Relaxed structures from a DFT study of interstitial H in amorphous In-Ga-Zn oxide (In:Ga:Zn = 2:1:1)

They can include metastable forms and reference structures, such as a clean host or a free molecule. Learned potentials proposed many of the starting structures, and made any amorphous part.

A periodic cell (Ga18HIn36O99Zn18, charge -1), relaxed in HSE06:
172
Lattice="13.0015 0 0 0 13.0015 0 0 0 13.0015" pbc="T T T"
O 3.355 1.793 0.004
O 12.121 6.356 0.046
Zn 7.206 2.891 0.167
In 2.752 3.68 0.208
O 0.745 4.201 0.3
Ga 2.344 12.229 0.445
In 9.543 12.597 0.508
O 6.67 0.993 0.596
O 7.71 6.241 0.61
In 1.145 6.413 0.572
O 11.25 11.387 0.568
O 9.632 8.662 0.738
In 3.772 8.836 0.693
Ga 7.878 8.073 0.819
H 6.368 10.744 0.764
O 3.778 10.875 0.761
O 5.706 4.052 0.893
O 3.199 5.583 0.926
Ga 9.165 5.169 0.968
Zn 4.788 1.357 1.142
O 5.314 7.56 1.079
O 1.884 8.274 1.206
O 11.41 3.556 1.335
Ga 10.055 2.373 1.454
O 1.07 11.218 1.5
O 8.527 3.518 1.624
O 12.135 8.642 1.733
In 12.532 12.686 1.8
O 3.28 0.079 1.872
Ga 0.779 9.471 1.996
O 10.6 0.716 2.113
In 10.498 9.956 2.159
Zn 7.136 10.69 2.185
O 8.937 11.431 2.193
O 2.418 3.319 2.328
In 0.211 3.588 2.393
O 10.02 5.904 2.412
O 7.365 8.748 2.534
Zn 6.944 0.681 2.659
O 1.025 5.718 2.677
O 0.373 1.399 2.799
Ga 2.902 5.086 2.789
In 4.193 11.403 2.811
Zn 2.4 1.459 2.91
O 5.54 2.045 2.864
In 6.182 4.048 2.939
Zn 11.285 7.272 2.892
O 4.139 9.211 3.136
In 5.579 7.678 3.169
O 6.155 11.941 3.336
O 4.647 5.646 3.431
O 11.599 11.356 3.433
O 7.402 5.511 3.747
O 10.07 8.656 3.816
O 0.903 9.426 3.835
O 8.37 1.045 3.886
Ga 9.201 5.243 3.906
In 9.746 12.408 3.963
O 9.996 3.66 4.37
O 3.224 1.159 4.577
Zn 8.287 9.212 4.555
O 12.921 3.471 4.674
O 2.453 4.746 4.676
In 0.967 6.376 4.698
O 11.925 6.559 4.697
O 3.414 11.383 4.726
In 12.723 1.224 4.819
Zn 5.024 1.71 4.766
Ga 12.869 10.664 4.773
O 0.685 12.324 4.85
In 2.787 9.42 4.908
Ga 9.363 2.074 5.057
O 5.875 3.542 5.094
O 6.497 7.998 5.071
O 8.48 11.151 5.098
O 10.761 0.851 5.176
O 2.604 7.404 5.259
Zn 11.464 4.593 5.372
Zn 6.72 11.931 5.425
In 4.366 4.932 5.499
Ga 2.422 12.791 5.492
O 9.414 6.145 5.556
Zn 7.42 6.38 5.593
In 10.652 8.019 5.804
O 5.834 0.5 6.029
O 11.818 9.789 6.027
O 1.233 1.44 6.22
In 1.48 3.557 6.268
O 8.776 8.72 6.497
O 1.439 10.219 6.479
O 8.646 2.359 6.69
O 3.557 3.403 6.727
Zn 6.981 3.364 6.685
O 1.002 5.796 6.802
O 3.87 9.082 6.813
In 5.885 8.757 6.91
O 4.771 6.229 7.047
O 7.393 5.282 7.229
O 6.593 10.682 7.162
O 11.28 4.601 7.308
In 2.854 7.045 7.328
O 2.971 12.639 7.375
In 8.876 10.431 7.605
In 9.389 5.542 7.812
In 12.863 10.365 7.838
In 4.977 0.696 7.864
O 10.735 7.183 7.905
In 2.94 10.576 7.946
O 9.455 12.339 8.076
O 12.658 12.502 8.061
In 1.275 0.873 8.234
O 0.474 2.922 8.193
In 8.286 1.06 8.328
O 6.445 2.326 8.251
In 12.624 6.041 8.323
Ga 3.793 3.625 8.51
O 10.941 10.155 8.712
O 2.531 4.947 8.797
O 5.994 8.05 8.843
O 3.489 1.804 8.904
In 6.152 6.013 8.866
In 11.476 3.234 8.951
Ga 11.067 12.67 8.962
O 6.517 12.779 8.958
O 10.466 1.453 9.084
O 12.897 7.969 9.097
Ga 6.349 10.96 9.159
O 2.907 7.678 9.275
Ga 11.09 8.433 9.314
O 1.403 10.367 9.335
O 9.6 4.174 9.431
O 5.239 4.261 9.443
O 4.485 10.585 9.362
O 7.892 9.992 9.466
O 8.054 6.35 9.8
Zn 1.217 3.668 9.884
O 12.556 4.793 10.043
Ga 6.427 2.878 10.097
Zn 4.597 8.37 10.138
O 1.247 1.361 10.308
O 8.029 1.661 10.357
Zn 8.167 8.284 10.439
In 1.366 8.657 10.546
In 3.089 5.836 10.589
Ga 8.692 4.948 10.834
O 10.154 8.027 10.786
O 11.669 12.629 10.788
In 3.3 1.431 11.004
O 5.393 1.654 11.015
Zn 9.876 1.814 11.023
O 2.75 3.76 11.114
O 4.99 6.496 11.084
O 11.781 2.486 11.313
Ga 4.096 10.987 11.255
O 5.884 11.396 11.254
Ga 12.86 0.957 11.443
O 7.205 4.004 11.444
In 6.866 0.258 11.499
O 1.67 6.877 11.606
O 3.552 9.243 11.572
O 2.979 12.364 11.643
O 12.734 9.364 11.733
Zn 12.133 11.116 11.851
O 8.424 11.954 11.969
O 7.27 8.596 12.153
In 11.931 4.406 12.274
O 9.841 4.909 12.269
Zn 7.259 10.465 12.306
In 11.265 8.121 12.564
O 9.42 1.6 12.879
In 5.692 5.866 12.927
O 0.57 0.221 12.967

A periodic cell (Ga18HIn36O99Zn18, charge -1), relaxed in r2SCAN:
172
Lattice="13.0015 0 0 0 13.0015 0 0 0 13.0015" pbc="T T T"
O 3.199 1.664 0.044
In 2.803 3.646 0.018
O 0.477 0.446 0.058
Zn 7.21 2.852 0.178
O 0.818 4.284 0.22
O 12.044 6.379 0.184
O 7.708 6.269 0.415
Ga 2.169 12.663 0.448
In 1.192 6.421 0.481
In 9.549 12.616 0.547
O 6.662 0.949 0.607
Ga 7.833 8.112 0.604
O 9.574 8.765 0.619
O 11.258 11.402 0.613
In 3.861 8.684 0.825
O 4.595 10.653 0.836
O 5.668 3.967 0.911
Ga 9.107 5.205 0.933
Zn 4.78 1.378 1.113
O 5.262 7.247 1.118
O 1.859 8.314 1.105
O 11.436 3.549 1.288
O 1.155 11.284 1.424
Ga 10.045 2.412 1.491
O 8.493 3.551 1.642
O 12.129 8.66 1.684
O 3.308 0.029 1.908
Ga 0.764 9.53 1.918
In 12.517 12.674 1.881
O 10.604 0.751 2.159
O 2.522 3.453 2.216
H 2.78 6.352 2.167
O 7.21 8.78 2.238
In 10.448 9.835 2.231
O 8.905 11.433 2.186
O 9.997 5.987 2.334
In 0.224 3.613 2.376
Zn 11.755 6.776 2.362
Zn 7.194 10.613 2.492
Zn 6.964 0.67 2.641
O 0.44 5.755 2.627
O 0.457 1.464 2.791
In 4.217 11.338 2.801
Zn 2.483 1.554 2.908
O 5.533 2.01 2.859
In 6.27 4.001 2.955
Ga 3.068 5.073 2.967
In 5.679 7.543 3.144
O 4.144 9.09 3.133
O 6.174 11.95 3.334
O 11.597 11.336 3.441
O 4.799 5.525 3.591
O 7.434 5.582 3.695
O 0.932 9.475 3.757
O 8.364 1.083 3.878
Ga 9.26 5.368 3.887
O 9.839 8.703 3.864
In 9.767 12.436 3.965
O 9.998 3.714 4.297
O 3.221 1.213 4.602
Zn 5.056 1.671 4.746
O 12.924 3.481 4.724
O 2.444 4.715 4.695
In 0.896 6.313 4.686
O 3.441 11.361 4.701
In 12.745 1.266 4.828
O 11.858 6.509 4.764
Zn 8.248 9.269 4.773
Ga 12.926 10.665 4.795
O 0.713 12.362 4.758
In 2.788 9.37 4.884
Ga 9.369 2.136 5.035
O 6.572 8.056 5.024
O 5.875 3.481 5.137
O 8.482 11.208 5.126
O 10.766 0.902 5.166
O 2.491 7.373 5.319
Zn 11.44 4.594 5.399
Zn 6.742 11.954 5.489
Ga 2.442 12.773 5.462
O 9.364 6.156 5.588
Zn 7.39 6.367 5.591
In 4.384 4.869 5.654
In 10.639 8.004 5.719
O 5.86 0.513 6.032
O 11.797 9.794 6
O 1.222 1.449 6.271
In 1.423 3.563 6.376
O 1.421 10.266 6.411
O 8.787 8.709 6.618
O 8.686 2.428 6.687
Zn 6.99 3.366 6.711
O 0.968 5.731 6.843
O 3.867 9.077 6.755
In 5.873 8.725 6.907
O 3.453 3.54 6.975
O 4.776 6.345 7.068
O 6.631 10.677 7.139
O 7.318 5.281 7.214
O 11.248 4.589 7.333
O 2.999 12.608 7.315
In 2.789 7.027 7.406
In 8.898 10.469 7.625
In 9.33 5.531 7.836
In 12.85 10.343 7.816
In 4.962 0.725 7.852
O 10.685 7.196 7.922
In 2.975 10.559 7.951
O 9.413 12.391 8.034
O 12.59 12.495 7.993
In 1.274 0.802 8.254
O 6.459 2.333 8.272
In 12.544 6.129 8.303
In 8.294 1.127 8.351
O 0.504 2.919 8.354
O 10.894 10.244 8.737
Ga 3.599 3.623 8.836
O 6.205 8.092 8.836
O 3.449 1.714 8.893
In 6.059 6.012 8.89
Ga 11.032 12.64 8.943
In 11.455 3.228 8.981
O 2.532 5.199 8.965
O 12.876 8.133 8.967
O 6.495 12.81 8.993
O 10.431 1.436 9.115
Ga 6.301 10.99 9.083
O 2.944 7.898 9.287
Ga 11.038 8.492 9.293
O 1.387 10.509 9.301
O 4.565 10.455 9.297
O 9.537 4.084 9.428
O 5.194 4.224 9.516
O 7.902 10.109 9.554
O 8.064 6.249 9.73
Zn 1.131 3.965 9.921
Ga 6.378 2.873 10.129
O 12.438 4.912 10.069
Zn 4.693 8.583 10.106
Zn 7.996 8.149 10.221
O 1.259 0.874 10.325
O 7.99 1.713 10.412
In 1.348 8.825 10.518
In 3.113 6.14 10.737
O 10.061 8.043 10.733
Ga 8.67 4.888 10.834
O 11.547 12.654 10.818
O 2.697 3.418 10.86
O 5.158 6.635 10.868
In 3.257 1.251 10.97
Zn 9.871 1.756 11.048
O 5.336 1.671 11.099
O 11.81 2.51 11.256
O 5.972 11.369 11.316
Ga 12.811 0.94 11.406
In 6.841 0.253 11.492
O 7.13 4.046 11.503
O 1.364 6.974 11.466
O 12.622 9.413 11.641
Zn 7.778 10.425 11.591
O 3.609 9.219 11.713
Zn 11.963 11.119 11.832
O 8.573 12.083 11.858
O 3.081 12.257 11.887
O 7.206 8.689 11.982
Ga 4.335 10.921 11.971
In 11.915 4.421 12.278
O 9.832 4.866 12.258
In 11.215 8.134 12.502
In 5.679 5.718 12.732
O 3.402 5.588 12.787
O 9.401 1.642 12.914

A periodic cell (Ga18HIn36O99Zn18, charge -1), relaxed in HSE06:
172
Lattice="13.0015 0 0 0 13.0015 0 0 0 13.0015" pbc="T T T"
O 0.486 0.467 0.046
O 3.218 1.704 0.031
In 2.784 3.665 0.023
Zn 7.169 2.91 0.19
O 0.814 4.315 0.22
O 12.061 6.396 0.173
Ga 2.164 12.66 0.437
O 7.7 6.29 0.485
In 1.201 6.429 0.465
In 9.616 12.581 0.47
O 6.643 1.017 0.585
O 11.316 11.398 0.56
Ga 7.833 8.135 0.708
O 9.594 8.722 0.673
In 3.831 8.697 0.789
O 4.42 10.675 0.808
O 5.686 4.046 0.94
Ga 9.1 5.206 0.951
Zn 4.761 1.383 1.127
O 5.255 7.314 1.143
O 1.852 8.312 1.103
O 11.462 3.534 1.266
Ga 10.071 2.392 1.426
O 1.145 11.292 1.402
O 8.535 3.524 1.589
O 12.143 8.671 1.672
O 3.278 0.056 1.895
Ga 0.771 9.543 1.915
In 12.523 12.68 1.853
O 10.627 0.742 2.121
O 8.982 11.424 2.092
O 2.508 3.477 2.219
H 2.758 6.379 2.177
Zn 11.758 6.765 2.3
O 7.208 8.832 2.327
In 10.467 9.819 2.252
In 0.222 3.623 2.379
O 10.017 5.949 2.358
Zn 6.946 0.713 2.613
O 0.421 5.753 2.655
Zn 7.329 10.685 2.743
O 0.437 1.473 2.788
In 4.194 11.355 2.775
Zn 2.457 1.562 2.914
O 5.516 2.055 2.86
In 6.237 4.03 2.98
Ga 3.069 5.093 2.967
In 5.638 7.624 3.172
O 4.117 9.115 3.152
O 6.096 12.034 3.227
O 11.598 11.34 3.419
O 4.798 5.569 3.603
O 7.47 5.509 3.727
O 0.934 9.509 3.747
O 8.379 1.093 3.829
Ga 9.29 5.356 3.924
O 9.902 8.673 3.88
In 9.765 12.459 3.858
O 10.008 3.706 4.358
O 3.192 1.227 4.612
Zn 5.037 1.662 4.739
O 12.94 3.466 4.728
O 2.451 4.742 4.693
In 0.893 6.295 4.705
O 8.276 11.151 4.722
O 3.418 11.376 4.672
In 12.736 1.263 4.818
Zn 8.284 9.181 4.792
Ga 12.919 10.685 4.779
O 0.7 12.375 4.76
O 11.879 6.482 4.869
In 2.77 9.393 4.891
Ga 9.368 2.109 5.025
O 10.759 0.866 5.124
O 6.575 8.012 5.066
O 5.85 3.484 5.153
Zn 11.462 4.569 5.43
O 2.415 7.42 5.377
Zn 6.719 11.939 5.511
Ga 2.433 12.771 5.459
O 9.357 6.178 5.61
Zn 7.375 6.302 5.589
In 4.372 4.863 5.654
In 10.683 8.003 5.741
O 5.817 0.484 6.031
O 11.828 9.8 6.002
O 1.188 1.448 6.279
In 1.423 3.544 6.374
O 1.431 10.307 6.414
O 8.883 8.776 6.625
O 8.642 2.333 6.664
Zn 6.989 3.346 6.715
O 3.881 9.113 6.731
O 0.982 5.681 6.858
In 5.861 8.735 6.907
O 3.439 3.536 6.961
O 4.76 6.319 7.064
O 6.713 10.647 7.144
O 7.336 5.255 7.242
O 2.989 12.62 7.319
O 11.235 4.568 7.355
In 2.786 6.996 7.412
In 9.338 5.533 7.849
In 8.949 10.385 7.823
In 12.856 10.355 7.805
In 4.953 0.731 7.857
In 2.97 10.57 7.935
O 10.695 7.168 7.956
O 12.6 12.491 8.003
O 9.427 12.346 8.062
In 1.273 0.812 8.251
In 8.271 1.079 8.344
O 6.449 2.311 8.268
In 12.547 6.09 8.285
O 0.496 2.916 8.353
Ga 3.622 3.629 8.811
O 6.18 8.073 8.812
O 10.936 10.181 8.777
O 3.452 1.73 8.891
In 6.072 6.012 8.895
Ga 11.05 12.683 8.936
O 6.491 12.79 8.946
In 11.465 3.235 9
O 2.558 5.188 8.974
O 12.908 8.069 8.956
O 10.426 1.451 9.083
Ga 6.298 10.983 9.064
O 2.949 7.868 9.271
Ga 11.1 8.436 9.333
O 1.389 10.465 9.28
O 4.569 10.453 9.259
O 9.553 4.098 9.444
O 5.215 4.224 9.49
O 7.854 10.069 9.622
O 8.059 6.252 9.756
Zn 1.144 3.957 9.907
Ga 6.382 2.862 10.117
O 12.453 4.914 10.069
Zn 4.677 8.577 10.073
O 1.259 0.908 10.312
Zn 8.037 8.114 10.348
O 7.98 1.682 10.384
In 1.353 8.783 10.483
In 3.138 6.111 10.743
Ga 8.675 4.885 10.845
O 10.085 8.025 10.758
O 11.572 12.663 10.797
O 2.7 3.44 10.879
O 5.167 6.62 10.887
In 3.251 1.289 10.969
Zn 9.857 1.773 11.007
O 5.333 1.655 11.059
O 11.818 2.528 11.238
O 5.919 11.407 11.325
Ga 12.816 0.96 11.4
In 6.829 0.272 11.525
O 7.148 4.022 11.486
O 1.41 6.968 11.465
O 12.611 9.377 11.58
Zn 7.671 10.435 11.647
O 3.603 9.222 11.676
Zn 12.017 11.109 11.784
Ga 4.275 10.939 11.941
O 8.52 12.073 11.864
O 3.046 12.292 11.857
O 7.218 8.68 12.069
In 11.914 4.433 12.277
O 9.836 4.903 12.27
In 11.217 8.151 12.522
O 3.41 5.593 12.805
In 5.671 5.784 12.779
O 9.475 1.585 12.868
